Relaxed structures: Ba2SnBi2

Films of Ba2SnBi2 with (001) faces were cut to different thicknesses. Each has the bulk's composition, and bare surfaces. Indices refer to the conventional cell of the ordered crystal (Immm). The in-plane lattice was held at the bulk's, and all atoms relaxed.

Ba2SnBi2 (Immm), relaxed in r2SCAN+SOC:
{"group": "Immm", "cell": {"a": 4.859, "b": 7.682, "c": 10.306}, "sites": [["Ba", "4i", 0, 0, 0.281], ["Bi", "4g", 0, 0.2887, 0], ["Sn", "2b", 0, 0.5, 0.5]]}

The (001) surface of Ba2SnBi2 (Immm), 5.1 Å film, relaxed in r2SCAN:
5
Lattice="4.8899 0 0 0 7.5684 0 0 0 17.4333" pbc="T T F"
Ba 0 0 6.708
Bi 2.445 1.639 8.717
Sn 0 3.784 8.717
Bi 2.445 5.929 8.717
Ba 0 0 10.725

The (001) surface of Ba2SnBi2 (Immm), 5.1 Å film, relaxed in PBEsol:
5
Lattice="4.8551 0 0 0 7.3878 0 0 0 17.4333" pbc="T T F"
Ba 0 0 6.741
Bi 2.428 1.621 8.717
Sn 0 3.694 8.717
Bi 2.428 5.767 8.717
Ba 0 0 10.692

The (001) surface of Ba2SnBi2 (Immm), 5.1 Å film, relaxed in r2SCAN+SOC:
5
Lattice="4.8567 0 0 0 7.6846 0 0 0 17.4333" pbc="T T F"
Ba 0 0 6.738
Bi 2.428 1.689 8.717
Sn 0 3.842 8.717
Bi 2.428 5.995 8.717
Ba 0 0 10.695

The (001) surface of Ba2SnBi2 (Immm), 10.2 Å film, relaxed in r2SCAN:
10
Lattice="4.8899 0 0 0 7.5684 0 0 0 22.5471" pbc="T T F"
Ba 0 0 6.684
Bi 2.445 1.68 8.501
Bi 2.445 5.888 8.501
Sn 0 3.784 8.938
Ba 0 0 10.905
Ba 2.445 3.784 11.642
Sn 2.445 0 13.61
Bi 0 2.104 14.046
Bi 0 5.464 14.046
Ba 2.445 3.784 15.863

The (001) surface of Ba2SnBi2 (Immm), 10.2 Å film, relaxed in PBEsol:
10
Lattice="4.8551 0 0 0 7.3878 0 0 0 22.5471" pbc="T T F"
Ba 0 0 6.732
Bi 2.428 1.656 8.535
Bi 2.428 5.732 8.535
Sn 0 3.694 9.012
Ba 0 0 10.879
Ba 2.428 3.694 11.668
Sn 2.428 0 13.535
Bi 0 2.038 14.012
Bi 0 5.35 14.012
Ba 2.428 3.694 15.815

The (001) surface of Ba2SnBi2 (Immm), 10.2 Å film, relaxed in r2SCAN+SOC:
10
Lattice="4.8567 0 0 0 7.6846 0 0 0 22.5471" pbc="T T F"
Ba 0 0 6.757
Bi 2.428 1.693 8.578
Bi 2.428 5.991 8.578
Sn 0 3.842 8.828
Ba 0 0 10.936
Ba 2.428 3.842 11.611
Sn 2.428 0 13.719
Bi 0 2.149 13.97
Bi 0 5.536 13.97
Ba 2.428 3.842 15.79

The (001) surface of Ba2SnBi2 (Immm), 15.3 Å film, relaxed in r2SCAN:
15
Lattice="4.8899 0 0 0 7.5684 0 0 0 27.6609" pbc="T T F"
Ba 0 0 6.69
Bi 2.445 1.651 8.52
Bi 2.445 5.917 8.52
Sn 0 3.784 8.795
Ba 0 0 10.906
Ba 2.445 3.784 11.582
Sn 2.445 0 13.83
Bi 0 2.192 13.83
Bi 0 5.376 13.83
Ba 2.445 3.784 16.079
Ba 0 0 16.755
Sn 0 3.784 18.866
Bi 2.445 1.651 19.141
Bi 2.445 5.917 19.141
Ba 0 0 20.971

The (001) surface of Ba2SnBi2 (Immm), 15.3 Å film, relaxed in PBEsol:
15
Lattice="4.8551 0 0 0 7.3878 0 0 0 27.6609" pbc="T T F"
Ba 0 0 6.775
Bi 2.428 1.639 8.58
Bi 2.428 5.749 8.58
Sn 0 3.694 8.942
Ba 0 0 10.916
Ba 2.428 3.694 11.642
Sn 2.428 0 13.83
Bi 0 2.122 13.83
Bi 0 5.266 13.83
Ba 2.428 3.694 16.019
Ba 0 0 16.745
Sn 0 3.694 18.719
Bi 2.428 1.639 19.081
Bi 2.428 5.749 19.081
Ba 0 0 20.886

The (001) surface of Ba2SnBi2 (Immm), 15.3 Å film, relaxed in r2SCAN+SOC:
15
Lattice="4.8567 0 0 0 7.6846 0 0 0 27.6609" pbc="T T F"
Ba 0 0 6.753
Bi 2.428 1.692 8.563
Bi 2.428 5.993 8.563
Sn 0 3.842 8.811
Ba 0 0 10.946
Ba 2.428 3.842 11.6
Sn 2.428 0 13.83
Bi 0 2.213 13.83
Bi 0 5.472 13.83
Ba 2.428 3.842 16.061
Ba 0 0 16.715
Sn 0 3.842 18.85
Bi 2.428 1.692 19.098
Bi 2.428 5.993 19.098
Ba 0 0 20.908
